Relaxed structures: I-42d MgGeAs2(100) on F-43m AlP(110)

2 cells of MgGeAs2(100) on 6 of AlP(110), with [001] along [001]; the film is strained by −1.3% and −2.5% in the plane and +2.0% along its normal. The learned potential PET-MAD placed the film on the substrate, for up to three pairs of terminations. DFT then relaxed up to 6 Å on each side of the interface, with the rest of the substrate held and the rest of the film rigid, and the same atoms of each slab alone.

The interface (60 Al, 64 As, 32 Ge, 32 Mg and 60 P atoms), relaxed in r2SCAN+rVV10:
248
Lattice="0 10.9272 0 -11.59 0 0 0 0 56" pbc="T T F"
P -7.732 1.223 6.552
P -3.868 1.223 6.552
P -0.005 1.223 6.552
P -7.732 6.686 6.552
P -3.868 6.686 6.552
P -0.005 6.686 6.552
Al -9.663 2.326 7.16
Al -5.799 2.326 7.16
Al -1.936 2.326 7.16
Al -9.663 7.79 7.16
Al -5.799 7.79 7.16
Al -1.936 7.79 7.16
Al -7.728 0.003 8.574
Al -3.864 0.003 8.574
Al -0.001 0.003 8.574
Al -7.728 5.467 8.574
Al -3.864 5.467 8.574
Al -0.001 5.467 8.574
P -9.66 4.099 8.669
P -5.797 4.099 8.669
P -1.934 4.099 8.669
P -9.66 9.562 8.669
P -5.797 9.562 8.669
P -1.934 9.562 8.669
P -7.727 1.342 10.567
P -3.863 1.342 10.567
P 0 1.342 10.567
Al -9.657 2.717 10.606
Al -5.794 2.717 10.606
Al -1.93 2.717 10.606
P -7.727 6.806 10.567
P -3.863 6.806 10.567
P 0 6.806 10.567
Al -9.657 8.181 10.606
Al -5.794 8.181 10.606
Al -1.93 8.181 10.606
Al -7.727 0 12.514
Al -3.863 0 12.514
Al 0 0 12.514
P -9.658 4.098 12.514
P -5.795 4.098 12.514
P -1.932 4.098 12.514
Al -7.727 5.464 12.514
Al -3.863 5.464 12.514
Al 0 5.464 12.514
P -9.658 9.561 12.514
P -5.795 9.561 12.514
P -1.932 9.561 12.514
P -7.727 1.366 14.446
P -3.863 1.366 14.446
P 0 1.366 14.446
Al -9.658 2.732 14.446
Al -5.795 2.732 14.446
Al -1.932 2.732 14.446
P -7.727 6.83 14.446
P -3.863 6.83 14.446
P 0 6.83 14.446
Al -9.658 8.195 14.446
Al -5.795 8.195 14.446
Al -1.932 8.195 14.446
Al -7.727 0 16.377
Al -3.863 0 16.377
Al 0 0 16.377
P -9.658 4.098 16.377
P -5.795 4.098 16.377
P -1.932 4.098 16.377
Al -7.727 5.464 16.377
Al -3.863 5.464 16.377
Al 0 5.464 16.377
P -9.658 9.561 16.377
P -5.795 9.561 16.377
P -1.932 9.561 16.377
P -7.727 1.366 18.309
P -3.863 1.366 18.309
P 0 1.366 18.309
Al -9.658 2.732 18.309
Al -5.795 2.732 18.309
Al -1.932 2.732 18.309
P -7.727 6.83 18.309
P -3.863 6.83 18.309
P 0 6.83 18.309
Al -9.658 8.195 18.309
Al -5.795 8.195 18.309
Al -1.932 8.195 18.309
Al -11.539 10.821 20.133
P -5.816 4.148 20.208
P -1.943 4.159 20.219
P -1.929 9.535 20.196
P -5.828 9.577 20.184
Al -3.862 10.878 20.171
Al -7.747 0.035 20.315
P -9.646 4.133 20.267
Al -11.589 5.493 20.274
Al -7.739 5.507 20.274
Al -3.887 5.532 20.346
P -9.611 9.47 20.354
P -11.469 1.396 21.879
P -3.865 1.401 21.989
Al -1.879 2.637 21.997
Al -5.748 2.777 22.102
Al -5.757 8.17 22.053
Al -2.078 8.209 22.144
Al -9.616 2.777 22.207
P -7.704 1.385 22.339
P -7.697 6.755 22.321
P -0.09 6.871 22.253
P -3.909 6.753 22.397
Al -9.657 8.114 22.373
Al -11.568 0.093 23.773
P -1.965 9.827 23.804
Al -3.986 0.124 23.945
P -5.762 9.527 23.925
Al -0.218 5.441 24.109
P -1.613 3.533 24.158
P -5.578 3.907 24.17
P -9.729 4.252 24.183
Al -7.607 5.269 24.242
Al -7.634 10.811 24.261
P -9.695 9.615 24.355
Mg -5.166 7.372 25.023
Al -3.393 4.523 25.291
Ge -0.284 1.917 25.372
Ge -5.086 1.922 25.497
Mg -1.563 8.964 26.007
As -1.721 6.222 26.212
As -10.145 3.319 26.273
As -7.134 6.214 26.401
As -7.04 0.805 26.501
As -10.347 8.731 26.512
As -4.086 8.86 26.827
As -1.484 0.578 26.964
As -4.117 3.308 27.178
Mg -11.562 4.918 27.832
Ge -8.529 7.518 27.873
Mg -8.478 2.311 28.014
Ge -5.749 10.207 27.985
Mg -5.712 4.985 28.13
Ge -11.293 10.454 28.115
Ge -2.657 7.582 28.261
Mg -2.712 1.93 28.677
As -7.164 8.83 29.362
As -9.844 6.132 29.47
As -1.072 8.953 29.482
As -9.921 0.841 29.616
As -4.484 0.454 29.718
As -3.971 6.177 29.657
As -7.001 3.499 29.797
As -1.136 3.539 29.803
Ge -11.373 2.058 31.135
Ge -5.578 2.058 31.135
Ge -8.476 4.811 31.136
Ge -2.681 4.811 31.136
Mg -11.371 7.551 31.135
Mg -5.576 7.551 31.135
Mg -8.477 10.25 31.131
Mg -2.682 10.25 31.131
As -9.925 3.435 32.487
As -4.13 3.435 32.487
As -6.902 0.703 32.648
As -1.107 0.703 32.648
As -7.155 6.17 32.647
As -1.36 6.17 32.647
As -9.923 8.902 32.811
As -4.128 8.902 32.811
Mg -8.473 2.087 34.166
Mg -2.678 2.087 34.166
Mg -11.375 4.786 34.162
Mg -5.58 4.786 34.162
Ge -8.476 7.522 34.166
Ge -2.681 7.522 34.166
Ge -11.374 10.274 34.166
Ge -5.579 10.274 34.166
As -7.027 8.898 35.518
As -1.232 8.898 35.518
As -10.053 0.707 35.678
As -4.258 0.707 35.678
As -9.799 6.166 35.679
As -4.004 6.166 35.679
As -7.025 3.438 35.842
As -1.23 3.438 35.842
Ge -11.373 2.058 37.197
Ge -5.578 2.058 37.197
Ge -8.476 4.811 37.197
Ge -2.681 4.811 37.197
Mg -11.371 7.551 37.197
Mg -5.576 7.551 37.197
Mg -8.477 10.25 37.193
Mg -2.682 10.25 37.193
As -9.925 3.435 38.549
As -4.13 3.435 38.549
As -6.902 0.703 38.71
As -1.107 0.703 38.71
As -7.155 6.17 38.709
As -1.36 6.17 38.709
As -9.923 8.902 38.873
As -4.128 8.902 38.873
Mg -8.473 2.087 40.228
Mg -2.678 2.087 40.228
Mg -11.375 4.786 40.224
Mg -5.58 4.786 40.224
Ge -8.476 7.522 40.228
Ge -2.681 7.522 40.228
Ge -11.374 10.274 40.228
Ge -5.579 10.274 40.228
As -7.027 8.898 41.58
As -1.232 8.898 41.58
As -10.053 0.707 41.74
As -4.258 0.707 41.74
As -9.799 6.166 41.741
As -4.004 6.166 41.741
As -7.025 3.438 41.904
As -1.23 3.438 41.904
Ge -11.373 2.058 43.259
Ge -5.578 2.058 43.259
Ge -8.476 4.811 43.259
Ge -2.681 4.811 43.259
Mg -11.371 7.551 43.259
Mg -5.576 7.551 43.259
Mg -8.477 10.25 43.255
Mg -2.682 10.25 43.255
As -9.941 3.442 44.627
As -4.146 3.442 44.627
As -7.086 6.125 44.7
As -1.291 6.125 44.7
As -6.93 0.704 44.819
As -1.135 0.704 44.819
As -9.896 8.901 44.945
As -4.101 8.901 44.945
Ge -8.398 7.464 46.184
Ge -2.603 7.464 46.184
Mg -8.64 2.029 46.38
Mg -2.845 2.029 46.38
Mg -11.459 4.728 46.365
Mg -5.664 4.728 46.365
Ge -11.344 10.284 46.353
Ge -5.549 10.284 46.353
As -6.759 8.517 47.695
As -0.964 8.517 47.695
As -9.469 5.89 47.753
As -3.674 5.89 47.753
As -7.724 4.081 47.91
As -1.929 4.081 47.91
As -10.443 0.936 47.961
As -4.647 0.936 47.961
Mg -8.702 10.099 47.99
Mg -2.907 10.099 47.99
Ge -7.67 5.867 49.46
Ge -1.875 5.867 49.46

The strained slab of I-42d MgGeAs2(100) alone (64 As, 32 Ge and 32 Mg atoms), relaxed in r2SCAN+rVV10:
128
Lattice="0 10.9272 0 -11.59 0 0 0 0 38.4" pbc="T T F"
Ge -4.63 0.821 7.044
Ge -10.401 0.78 7.103
Mg -10.884 7.182 8.101
Mg -5.924 7.81 8.111
As -10.605 2.757 8.434
As -4.874 2.773 8.406
As -1.499 5.969 8.413
As -7.664 6.059 8.453
As -6.559 0.951 8.635
As -0.775 1.001 8.624
As -3.889 9.196 8.709
As -9.663 9.29 8.789
Mg -2.805 2.216 10
Mg -5.801 4.847 9.997
Ge -2.52 7.478 10.01
Mg -8.592 2.1 10.06
Mg -11.505 4.75 10.103
Ge -8.421 7.602 10.17
Ge -11.368 10.311 10.219
Ge -5.468 10.316 10.226
As -4.008 6.153 11.507
As -6.96 8.95 11.535
As -1.237 8.896 11.491
As -9.829 6.164 11.6
As -10.028 0.71 11.698
As -4.17 0.771 11.686
As -7.067 3.422 11.767
As -1.281 3.401 11.798
Ge -11.387 2.052 13.148
Ge -5.592 2.052 13.148
Ge -8.49 4.804 13.149
Ge -2.695 4.804 13.149
Mg -11.384 7.545 13.148
Mg -5.59 7.545 13.148
Mg -8.491 10.243 13.145
Mg -2.696 10.243 13.145
As -9.939 3.428 14.5
As -4.144 3.428 14.5
As -6.916 0.696 14.661
As -1.121 0.696 14.661
As -7.169 6.164 14.661
As -1.374 6.164 14.661
As -9.937 8.895 14.825
As -4.142 8.895 14.825
Mg -8.487 2.081 16.179
Mg -2.692 2.081 16.179
Mg -11.389 4.78 16.175
Mg -5.594 4.78 16.175
Ge -8.49 7.516 16.179
Ge -2.695 7.516 16.179
Ge -11.388 10.268 16.18
Ge -5.593 10.268 16.18
As -7.041 8.892 17.532
As -1.246 8.892 17.532
As -10.066 0.7 17.692
As -4.271 0.7 17.692
As -9.813 6.16 17.692
As -4.018 6.16 17.692
As -7.039 3.432 17.856
As -1.244 3.432 17.856
Ge -11.387 2.052 19.21
Ge -5.592 2.052 19.21
Ge -8.49 4.804 19.211
Ge -2.695 4.804 19.211
Mg -11.384 7.545 19.21
Mg -5.59 7.545 19.21
Mg -8.491 10.243 19.206
Mg -2.696 10.243 19.206
As -9.939 3.428 20.562
As -4.144 3.428 20.562
As -6.916 0.696 20.723
As -1.121 0.696 20.723
As -7.169 6.164 20.723
As -1.374 6.164 20.723
As -9.937 8.895 20.887
As -4.142 8.895 20.887
Mg -8.487 2.081 22.241
Mg -2.692 2.081 22.241
Mg -11.389 4.78 22.237
Mg -5.594 4.78 22.237
Ge -8.49 7.516 22.241
Ge -2.695 7.516 22.241
Ge -11.388 10.268 22.242
Ge -5.593 10.268 22.242
As -7.041 8.892 23.593
As -1.246 8.892 23.593
As -10.066 0.7 23.754
As -4.271 0.7 23.754
As -9.813 6.16 23.754
As -4.018 6.16 23.754
As -7.039 3.432 23.918
As -1.244 3.432 23.918
Ge -11.387 2.052 25.272
Ge -5.592 2.052 25.272
Ge -8.49 4.804 25.273
Ge -2.695 4.804 25.273
Mg -11.384 7.545 25.272
Mg -5.59 7.545 25.272
Mg -8.491 10.243 25.268
Mg -2.696 10.243 25.268
As -9.955 3.435 26.64
As -4.16 3.435 26.64
As -7.099 6.118 26.713
As -1.305 6.118 26.713
As -6.944 0.698 26.833
As -1.149 0.698 26.833
As -9.91 8.894 26.959
As -4.115 8.894 26.959
Ge -8.411 7.458 28.198
Ge -2.616 7.458 28.198
Mg -8.654 2.023 28.393
Mg -2.859 2.023 28.393
Mg -11.473 4.722 28.379
Mg -5.678 4.722 28.379
Ge -11.358 10.277 28.367
Ge -5.563 10.277 28.367
As -6.773 8.51 29.708
As -0.978 8.51 29.708
As -9.483 5.883 29.767
As -3.688 5.883 29.767
As -7.738 4.075 29.923
As -1.943 4.075 29.923
As -10.456 0.93 29.974
As -4.661 0.93 29.974
Mg -8.716 10.093 30.004
Mg -2.921 10.093 30.004
Ge -7.684 5.861 31.473
Ge -1.889 5.861 31.473

The interface (60 Al, 64 As, 32 Ge, 32 Mg and 60 P atoms), relaxed in r2SCAN+rVV10:
248
Lattice="0 10.9272 0 -11.59 0 0 0 0 57.6" pbc="T T F"
P -7.732 1.223 7.263
P -3.868 1.223 7.263
P -0.005 1.223 7.263
P -7.732 6.686 7.263
P -3.868 6.686 7.263
P -0.005 6.686 7.263
Al -9.663 2.326 7.871
Al -5.799 2.326 7.871
Al -1.936 2.326 7.871
Al -9.663 7.79 7.871
Al -5.799 7.79 7.871
Al -1.936 7.79 7.871
Al -7.728 0.003 9.286
Al -3.864 0.003 9.286
Al -0.001 0.003 9.286
Al -7.728 5.467 9.286
Al -3.864 5.467 9.286
Al -0.001 5.467 9.286
P -9.66 4.099 9.38
P -5.797 4.099 9.38
P -1.934 4.099 9.38
P -9.66 9.562 9.38
P -5.797 9.562 9.38
P -1.934 9.562 9.38
P -7.727 1.342 11.279
P -3.863 1.342 11.279
P 0 1.342 11.279
Al -9.657 2.717 11.318
Al -5.794 2.717 11.318
Al -1.93 2.717 11.318
P -7.727 6.806 11.279
P -3.863 6.806 11.279
P 0 6.806 11.279
Al -9.657 8.181 11.318
Al -5.794 8.181 11.318
Al -1.93 8.181 11.318
Al -7.727 0 13.225
Al -3.863 0 13.225
Al 0 0 13.225
P -9.658 4.098 13.225
P -5.795 4.098 13.225
P -1.932 4.098 13.225
Al -7.727 5.464 13.225
Al -3.863 5.464 13.225
Al 0 5.464 13.225
P -9.658 9.561 13.225
P -5.795 9.561 13.225
P -1.932 9.561 13.225
P -7.727 1.366 15.157
P -3.863 1.366 15.157
P 0 1.366 15.157
Al -9.658 2.732 15.157
Al -5.795 2.732 15.157
Al -1.932 2.732 15.157
P -7.727 6.83 15.157
P -3.863 6.83 15.157
P 0 6.83 15.157
Al -9.658 8.195 15.157
Al -5.795 8.195 15.157
Al -1.932 8.195 15.157
Al -7.727 0 17.089
Al -3.863 0 17.089
Al 0 0 17.089
P -9.658 4.098 17.089
P -5.795 4.098 17.089
P -1.932 4.098 17.089
Al -7.727 5.464 17.089
Al -3.863 5.464 17.089
Al 0 5.464 17.089
P -9.658 9.561 17.089
P -5.795 9.561 17.089
P -1.932 9.561 17.089
P -7.727 1.366 19.02
P -3.863 1.366 19.02
P 0 1.366 19.02
Al -9.658 2.732 19.02
Al -5.795 2.732 19.02
Al -1.932 2.732 19.02
P -7.727 6.83 19.02
P -3.863 6.83 19.02
P 0 6.83 19.02
Al -9.658 8.195 19.02
Al -5.795 8.195 19.02
Al -1.932 8.195 19.02
P -1.953 4.142 20.909
P -9.636 4.152 20.907
Al -0.007 5.486 20.927
Al -11.577 10.851 20.88
Al -3.874 10.855 20.924
P -5.791 4.092 20.978
Al -7.703 5.51 20.968
Al -3.875 5.531 20.999
P -9.649 9.509 20.985
P -5.813 9.507 21.014
P -1.933 9.527 20.975
Al -7.74 10.89 20.972
P -11.563 1.378 22.694
Al -9.641 2.697 22.739
Al -1.943 2.673 22.745
Al -5.786 2.491 22.757
P -0.008 6.901 22.806
P -3.817 1.251 22.851
P -7.744 6.864 22.926
P -7.785 1.264 22.966
P -3.836 6.973 22.996
Al -9.676 8.262 23.034
Al -1.865 8.336 23.046
Al -5.83 8.304 23.11
Al -3.732 5.096 24.367
P -5.77 3.98 24.521
Al -0.226 5.311 24.481
Al -11.466 0.156 24.653
P -9.792 4.039 24.665
Al -7.726 5.31 24.703
P -1.925 3.756 24.754
Al -3.747 0.125 24.952
P -1.788 9.739 25.04
Al -7.863 10.908 25.036
P -9.756 9.486 25.097
P -5.767 9.751 25.065
As -10.672 2.52 26.218
As -0.7 6.476 26.529
As -4.733 3.799 26.607
As -7.287 6.529 26.661
Ge -3.604 1.556 27.164
Mg -0.436 9.258 27.218
Ge -8.796 1.289 27.27
Mg -9.646 7.076 27.535
Mg -6.043 8.941 27.458
Ge -0.343 4.284 27.682
Mg -3.049 6.258 27.724
Ge -6.574 4.623 27.928
As -10.532 0.103 28.714
As -2.097 2.882 28.669
As -4.819 0.04 28.812
As -7.777 2.791 28.895
As -2.038 8.326 29.129
As -7.981 8.458 29.182
As -5.023 5.773 29.332
As -10.63 5.493 29.358
Mg -0.529 1.536 30.401
Mg -6.244 1.448 30.502
Ge -0.539 6.999 30.549
Ge -3.471 9.777 30.501
Ge -9.338 9.863 30.544
Mg -3.395 4.191 30.596
Ge -6.473 7.161 30.61
Mg -9.063 4.051 30.695
As -10.743 8.433 31.9
As -4.948 8.433 31.9
As -7.973 0.242 32.06
As -2.178 0.242 32.06
As -7.72 5.701 32.061
As -1.925 5.701 32.061
As -10.741 2.973 32.224
As -4.946 2.973 32.224
Ge -9.294 1.593 33.579
Ge -3.499 1.593 33.579
Ge -6.397 4.346 33.58
Ge -0.602 4.346 33.58
Mg -9.291 7.086 33.579
Mg -3.496 7.086 33.579
Mg -6.398 9.785 33.575
Mg -0.603 9.785 33.575
As -7.845 2.97 34.931
As -2.05 2.97 34.931
As -10.617 0.238 35.092
As -4.822 0.238 35.092
As -10.87 5.705 35.091
As -5.075 5.705 35.091
As -7.843 8.437 35.255
As -2.048 8.437 35.255
Mg -6.394 1.623 36.61
Mg -0.599 1.623 36.61
Mg -9.295 4.321 36.606
Mg -3.5 4.321 36.606
Ge -6.396 7.057 36.61
Ge -0.601 7.057 36.61
Ge -9.294 9.809 36.611
Ge -3.499 9.809 36.611
As -10.743 8.433 37.962
As -4.948 8.433 37.962
As -7.973 0.242 38.122
As -2.178 0.242 38.122
As -7.72 5.701 38.123
As -1.925 5.701 38.123
As -10.741 2.973 38.286
As -4.946 2.973 38.286
Ge -9.294 1.593 39.641
Ge -3.499 1.593 39.641
Ge -6.397 4.346 39.642
Ge -0.602 4.346 39.642
Mg -9.291 7.086 39.641
Mg -3.496 7.086 39.641
Mg -6.398 9.785 39.637
Mg -0.603 9.785 39.637
As -7.845 2.97 40.993
As -2.05 2.97 40.993
As -10.617 0.238 41.154
As -4.822 0.238 41.154
As -10.87 5.705 41.153
As -5.075 5.705 41.153
As -7.843 8.437 41.317
As -2.048 8.437 41.317
Mg -6.394 1.623 42.672
Mg -0.599 1.623 42.672
Mg -9.295 4.321 42.668
Mg -3.5 4.321 42.668
Ge -6.396 7.057 42.672
Ge -0.601 7.057 42.672
Ge -9.294 9.809 42.673
Ge -3.499 9.809 42.673
As -10.743 8.433 44.024
As -4.948 8.433 44.024
As -7.973 0.242 44.184
As -2.178 0.242 44.184
As -7.72 5.701 44.185
As -1.925 5.701 44.185
As -10.741 2.973 44.348
As -4.946 2.973 44.348
Mg -9.449 6.968 45.604
Mg -3.654 6.968 45.604
Ge -9.3 1.612 45.708
Ge -3.505 1.612 45.708
Ge -6.35 4.346 45.731
Ge -0.555 4.346 45.731
Mg -6.338 9.83 45.736
Mg -0.543 9.83 45.736
As -7.838 2.987 47.114
As -2.043 2.987 47.114
As -8.008 8.37 47.106
As -2.213 8.37 47.106
As -10.498 0.303 47.335
As -4.703 0.303 47.335
As -10.999 5.775 47.33
As -5.204 5.775 47.33
Mg -8.745 5.103 48.338
Mg -2.95 5.103 48.338
Mg -6.803 1.051 48.538
Mg -1.008 1.051 48.538
Ge -6.873 6.962 48.725
Ge -1.078 6.962 48.725
Ge -9.339 9.562 48.724
Ge -3.544 9.562 48.724
As -11.435 8.632 50.11
As -5.64 8.632 50.11
As -7.502 10.254 50.345
As -1.707 10.254 50.345

The strained slab of I-42d MgGeAs2(100) alone (64 As, 32 Ge and 32 Mg atoms), relaxed in r2SCAN+rVV10:
128
Lattice="0 10.9272 0 -11.59 0 0 0 0 38.4" pbc="T T F"
As -8.183 4.78 7.002
As -2.387 4.78 7.002
As -10.075 3.184 7.244
As -4.28 3.185 7.243
Ge -8.833 1.463 8.597
Ge -3.038 1.465 8.597
Ge -6.359 4.105 8.627
Ge -0.563 4.106 8.627
Mg -8.91 6.518 8.775
Mg -3.116 6.518 8.775
Mg -6.932 10.553 8.969
Mg -1.138 10.553 8.969
As -10.495 0.289 10.016
As -4.7 0.289 10.017
As -10.96 5.734 10.032
As -5.166 5.733 10.031
As -7.69 2.866 10.208
As -1.895 2.867 10.208
As -7.84 8.436 10.204
As -2.045 8.435 10.204
Mg -9.329 4.329 11.586
Mg -3.535 4.329 11.586
Ge -6.382 7.072 11.62
Ge -0.587 7.072 11.62
Ge -9.331 9.784 11.594
Ge -3.536 9.784 11.594
Mg -6.232 1.491 11.723
Mg -0.437 1.491 11.723
As -10.742 8.426 12.979
As -4.947 8.426 12.979
As -7.972 0.234 13.139
As -2.177 0.234 13.139
As -7.719 5.693 13.139
As -1.924 5.693 13.139
As -10.74 2.965 13.303
As -4.945 2.965 13.303
Ge -9.293 1.586 14.657
Ge -3.498 1.586 14.657
Ge -6.396 4.338 14.658
Ge -0.601 4.338 14.658
Mg -9.29 7.078 14.657
Mg -3.495 7.078 14.657
Mg -6.397 9.777 14.654
Mg -0.602 9.777 14.654
As -7.844 2.962 16.01
As -2.049 2.962 16.01
As -10.616 0.23 16.171
As -4.821 0.23 16.171
As -10.869 5.697 16.17
As -5.074 5.697 16.17
As -7.842 8.429 16.334
As -2.047 8.429 16.334
Mg -6.392 1.615 17.688
Mg -0.597 1.615 17.688
Mg -9.294 4.314 17.685
Mg -3.499 4.314 17.685
Ge -6.395 7.049 17.688
Ge -0.6 7.049 17.688
Ge -9.293 9.802 17.689
Ge -3.498 9.802 17.689
As -10.742 8.426 19.041
As -4.947 8.426 19.041
As -7.972 0.234 19.201
As -2.177 0.234 19.201
As -7.719 5.693 19.201
As -1.924 5.693 19.201
As -10.74 2.965 19.365
As -4.945 2.965 19.365
Ge -9.293 1.586 20.719
Ge -3.498 1.586 20.719
Ge -6.396 4.338 20.72
Ge -0.601 4.338 20.72
Mg -9.29 7.078 20.719
Mg -3.495 7.078 20.719
Mg -6.397 9.777 20.716
Mg -0.602 9.777 20.716
As -7.844 2.962 22.072
As -2.049 2.962 22.072
As -10.616 0.23 22.232
As -4.821 0.23 22.232
As -10.869 5.697 22.232
As -5.074 5.697 22.232
As -7.842 8.429 22.396
As -2.047 8.429 22.396
Mg -9.294 4.314 23.747
Mg -3.499 4.314 23.747
Mg -6.392 1.615 23.75
Mg -0.597 1.615 23.75
Ge -6.395 7.049 23.75
Ge -0.6 7.049 23.75
Ge -9.293 9.802 23.751
Ge -3.498 9.802 23.751
As -10.742 8.426 25.102
As -4.947 8.426 25.102
As -7.972 0.234 25.263
As -2.177 0.234 25.263
As -7.719 5.693 25.263
As -1.924 5.693 25.263
As -10.74 2.965 25.427
As -4.945 2.965 25.427
Mg -9.448 6.96 26.682
Mg -3.653 6.96 26.682
Ge -9.299 1.604 26.787
Ge -3.504 1.604 26.787
Ge -6.349 4.338 26.81
Ge -0.554 4.338 26.81
Mg -6.337 9.822 26.814
Mg -0.542 9.822 26.814
As -7.837 2.979 28.193
As -2.042 2.979 28.193
As -8.007 8.363 28.184
As -2.212 8.363 28.184
As -10.497 0.295 28.413
As -4.702 0.295 28.413
As -10.998 5.767 28.408
As -5.203 5.767 28.408
Mg -8.744 5.095 29.416
Mg -2.949 5.095 29.416
Mg -6.802 1.043 29.616
Mg -1.007 1.043 29.616
Ge -6.872 6.955 29.803
Ge -1.077 6.955 29.803
Ge -9.338 9.554 29.803
Ge -3.543 9.554 29.803
As -11.434 8.624 31.188
As -5.639 8.624 31.188
As -7.501 10.246 31.424
As -1.706 10.246 31.424
